Relaxed structures: amorphous SiO2/HfO2 with an oxide layer of 75% Dy and 25% Mg

Each slab has the added oxide between SiO2 below and HfO2 above. Learned potentials melted, quenched and relaxed it. DFT then relaxed only its middle, for up to 12 steps.

A slab (Dy6Hf24Mg2O107Si24), relaxed in r2SCAN:
163
Lattice="10.5 0 0 0 10.5 0 0 0 29" pbc="T T F"
O 4.651 5.591 5.33
O 7.371 4.934 5.358
O 6.246 7.569 5.545
O 1.428 1.684 5.605
O 9.384 2.866 5.6
O 2.756 3.813 5.566
Si 6.162 5.963 5.847
O 9.777 0.232 5.87
O 4.251 1.66 6.032
Si 3.29 5.213 6.149
Si 10.389 1.69 6.174
O 6.855 2.518 6.21
Si 8.045 3.649 6.186
O 2.093 6.323 6.161
O 6.211 10.37 6.171
Si 2.782 2.344 6.254
O 8.3 8.687 6.318
O 0.492 8.458 6.508
Si 6.706 8.83 6.491
Si 5.757 1.38 6.645
Si 9.676 9.382 6.754
Si 1.117 7.121 7.2
O 6.214 5.723 7.453
O 8.59 4.231 7.626
O 3.717 4.89 7.679
O 10.267 6.33 7.686
O 10.495 1.789 7.805
O 2.528 2.356 7.873
O 6.161 8.542 7.988
O 5.701 1.542 8.258
O 9.468 9.701 8.324
O 0.676 4.146 8.49
Si 9.78 4.975 8.452
Si 5.046 5.304 8.485
O 2.06 7.514 8.471
Si 1.121 2.605 8.647
O 5.726 4.003 9.11
Si 5.333 2.519 9.486
Si 6.294 9.068 9.501
O 7.153 10.424 9.643
O 4.858 6.285 9.735
Si 10.045 9.318 9.838
O 9.102 5.17 9.92
O 0.199 7.861 10.037
O 4.768 9.247 9.995
Si 1.729 7.263 10.069
O 0.578 0.001 10.18
O 3.923 2.458 10.249
O 1.061 2.453 10.275
O 6.989 7.998 10.522
O 9.002 1.554 10.744
O 6.416 2.152 10.677
O 1.977 5.832 10.703
Si 7.515 0.923 10.894
Si 0.104 1.303 11.042
O 2.559 8.294 11.082
O 9.02 9.355 11.145
Si 5.249 5.901 11.282
Si 8.46 5.369 11.384
Si 4.088 8.729 11.365
Mg 2.421 3.919 11.459
O 6.805 5.404 11.475
Si 8.033 8.221 11.77
O 4.257 4.864 12.003
O 8.871 6.835 11.959
O 4.803 7.351 11.992
Dy 4.639 1.555 12.124
O 6.943 0.35 12.275
O 4.242 9.947 12.396
O 0.479 1.288 12.546
O 9.063 4.372 12.506
O 1.19 4.845 13.044
O 3.077 2.705 13.138
Dy 2.825 6.329 13.239
O 7.381 8.317 13.261
Si 10.235 4.515 13.7
Dy 5.906 9.953 14.01
O 5.326 1.642 14.212
Mg 7.924 6.656 14.312
O 3.909 8.254 14.316
Dy 1.397 1.779 14.39
O 10.314 3.251 14.646
O 9.701 5.856 14.589
Hf 4.296 3.317 14.814
O 1.516 7.455 14.752
O 2.032 10.217 14.805
O 3.913 5.37 14.889
Si 2.504 8.741 15.076
O 6.769 5.929 15.72
O 2.738 2.891 15.875
Dy 5.014 7.227 15.988
O 6.351 9.15 15.976
Hf 0.051 6.743 16.222
O 10.116 8.62 16.404
O 5.257 3.556 16.623
O 3.024 8.496 16.62
Hf 6.746 4.666 17.389
O 1.482 5.929 17.445
O 8.957 6.181 17.408
O 8.198 3.399 17.475
Dy 3.139 4.351 17.475
O 8.428 0.598 17.671
O 4.774 5.845 17.691
O 4.844 0.521 17.761
Hf 6.678 9.9 17.838
O 1.445 0.117 17.914
Hf 9.967 9.713 18.077
Hf 3.312 9.678 18.213
O 5.251 8.483 18.331
O 8.109 8.691 18.612
O 3.088 2.737 18.943
Hf 8.38 2.168 18.987
O 10.32 2.743 19.075
O 0.036 8.04 19.063
O 6.409 3.122 19.211
Hf 8.691 6.848 19.227
Hf 1.354 1.598 19.375
Hf 4.938 1.804 19.364
O 6.776 5.978 19.439
Hf 1.434 6.65 19.373
Hf 4.766 6.863 19.385
O 2.987 8.05 19.371
O 6.603 0.481 19.712
O 10.231 0.268 19.849
O 3.183 5.52 19.782
O 3.239 0.358 19.89
O 10.232 5.622 19.879
O 4.946 1.55 21.457
O 1.452 1.551 21.463
O 8.455 1.553 21.455
O 1.452 6.8 21.459
O 4.949 6.801 21.459
O 8.453 6.804 21.457
O 4.947 4.279 21.648
O 8.449 4.281 21.649
O 1.45 4.278 21.653
O 1.452 9.527 21.651
O 4.948 9.529 21.655
O 8.452 9.533 21.651
Hf 3.2 0.147 21.948
Hf 6.7 0.146 21.942
Hf 10.203 0.149 21.944
Hf 3.199 5.399 21.944
Hf 6.699 5.398 21.942
Hf 10.199 5.398 21.942
Hf 1.449 2.814 23.044
Hf 4.948 2.812 23.038
Hf 8.449 2.812 23.037
Hf 1.45 8.063 23.042
Hf 4.95 8.062 23.043
Hf 8.451 8.065 23.039
O 3.201 1.524 23.417
O 6.701 1.523 23.408
O 10.2 1.523 23.414
O 3.199 6.773 23.414
O 6.701 6.773 23.411
O 10.2 6.775 23.411
O 3.2 3.965 23.47
O 6.697 3.962 23.464
O 10.197 3.964 23.468
O 3.198 9.214 23.475
O 6.7 9.214 23.468
O 10.2 9.216 23.468

A slab (Dy6Hf24Mg2O107Si24), relaxed in r2SCAN:
163
Lattice="10.5 0 0 0 10.5 0 0 0 29" pbc="T T F"
O 0.847 8.879 5.134
O 0.932 1.259 5.35
O 0.265 6.257 5.461
O 2.784 7.264 5.477
Si 1.23 7.497 5.905
Si 0.783 10.255 5.986
O 1.045 3.868 6.055
O 8.918 4.305 6.124
O 5.348 8.243 6.087
O 4.71 5.647 6.215
Si 4.135 7.156 6.334
Si 10.377 4.962 6.368
Si 1.398 2.364 6.479
O 9.794 10.191 6.582
O 8.168 1.87 6.705
O 2.973 2.084 6.781
O 4.761 0.127 6.871
O 6.418 3.913 6.902
O 2.071 10.156 7.004
Si 7.937 3.423 7.079
O 7.31 9.97 7.087
Si 5.804 9.42 7.155
Si 8.584 0.428 7.329
Si 3.33 0.616 7.41
Si 5.347 4.935 7.53
O 1.03 7.616 7.534
O 0.608 2.029 7.86
O 10.328 5.417 7.93
O 3.703 7.353 7.893
O 4.253 4.157 8.439
O 5.888 6.121 8.552
O 8.192 3.64 8.652
Si 0.256 6.779 8.699
O 5.713 8.797 8.659
O 9.165 0.664 8.851
Si 4.938 7.411 8.949
O 3.46 0.611 9.018
Si 10.474 1.588 9.28
O 9.296 7.319 9.253
Si 4.035 4.048 10.073
O 1.095 6.761 10.066
O 1.179 0.996 10.175
O 9.993 2.811 10.206
Si 8.577 3.587 10.201
Si 2.814 1.107 10.407
O 2.848 5.057 10.352
O 4.602 7.287 10.544
O 3.527 2.591 10.576
Si 8.616 6.708 10.599
O 8.694 5.109 10.725
O 7.031 7.082 10.662
O 5.334 4.729 10.87
O 7.524 2.746 11.076
Si 1.667 5.725 11.187
Si 5.701 6.257 11.296
O 3.087 0.117 11.612
O 0.682 4.709 11.833
O 9.205 7.442 11.905
O 7.838 0.367 12.376
O 2.336 6.692 12.395
Si 7.661 2.012 12.547
Dy 6.591 8.997 12.468
O 5.962 6.652 12.824
Dy 2.635 9.024 12.912
O 9.109 2.455 13.192
Mg 0.26 3.565 13.253
O 0.134 9.134 13.285
Mg 9.657 0.43 13.446
Si 9.541 7.948 13.417
O 6.439 2.37 13.488
O 4.835 9.297 13.516
O 4.017 4.914 13.746
Si 2.832 5.949 13.841
O 8.123 8.549 14.016
O 0.785 1.763 14.162
O 1.519 5.156 14.383
O 9.882 6.678 14.354
O 3.36 7.252 14.67
O 2.334 10.079 14.807
Dy 5.515 5.942 14.925
O 3.33 1.985 15.049
Si 2.012 1.143 15.085
O 8.911 0.637 15.328
Dy 5.394 2.231 15.309
Si 0.281 5.698 15.319
O 10.011 4.241 15.411
Dy 4.245 9.149 15.69
Hf 9.889 2.246 15.859
O 5.866 0.197 16.148
O 5.818 4.173 16.088
O 5.933 7.76 16.146
Dy 7.724 9.431 16.086
O 1.15 1.301 16.514
O 0.94 6.6 16.452
O 9.624 2.003 17.805
O 6.912 2.25 17.816
O 9.475 9.23 17.766
O 4.391 2.228 17.922
O 4.308 9.247 17.928
O 4.339 5.796 17.951
O 6.86 5.782 18.005
O 9.492 6.022 17.961
O 1.558 9.221 17.97
Hf 5.763 4.048 18.144
O 6.857 9.266 18.103
Hf 0.301 7.492 18.165
Hf 0.397 0.339 18.26
Hf 5.763 0.584 18.337
Hf 5.751 7.435 18.329
O 2.077 3.963 19.136
O 1.97 0.712 19.422
O 1.923 7.227 19.371
Hf 3.159 2.367 19.512
Hf 8.389 2.368 19.473
Hf 3.107 5.611 19.508
Hf 8.361 5.679 19.496
Hf 3.035 9.202 19.45
O 7.152 3.958 19.646
Hf 8.29 9.228 19.587
O 7.244 0.584 19.743
O 7.196 7.487 19.797
O 4.46 0.443 19.942
O 9.775 0.405 19.937
O 4.423 7.57 19.947
O 4.525 3.999 19.959
O 9.614 3.972 20.008
O 9.757 7.654 19.978
O 3.318 2.262 21.619
O 8.565 2.26 21.615
O 3.313 5.754 21.621
O 8.562 5.754 21.623
O 3.316 9.253 21.622
O 8.565 9.251 21.621
O 0.591 2.257 21.816
O 5.842 2.255 21.811
O 0.588 5.756 21.824
O 5.839 5.754 21.818
O 0.59 9.253 21.819
O 5.84 9.254 21.816
Hf 4.728 0.505 22.105
Hf 9.979 0.505 22.102
Hf 4.725 4.005 22.104
Hf 9.975 4.005 22.108
Hf 4.725 7.503 22.105
Hf 9.976 7.505 22.111
Hf 2.063 2.256 23.203
Hf 7.312 2.256 23.2
Hf 2.062 5.754 23.208
Hf 7.31 5.753 23.206
Hf 2.061 9.253 23.206
Hf 7.31 9.253 23.204
O 0.915 0.506 23.629
O 3.356 0.507 23.575
O 6.165 0.507 23.629
O 8.604 0.507 23.57
O 0.913 4.003 23.635
O 3.353 4.005 23.577
O 6.163 4.004 23.629
O 8.604 4.004 23.58
O 0.913 7.507 23.639
O 3.353 7.504 23.576
O 6.162 7.505 23.632
O 8.603 7.505 23.581
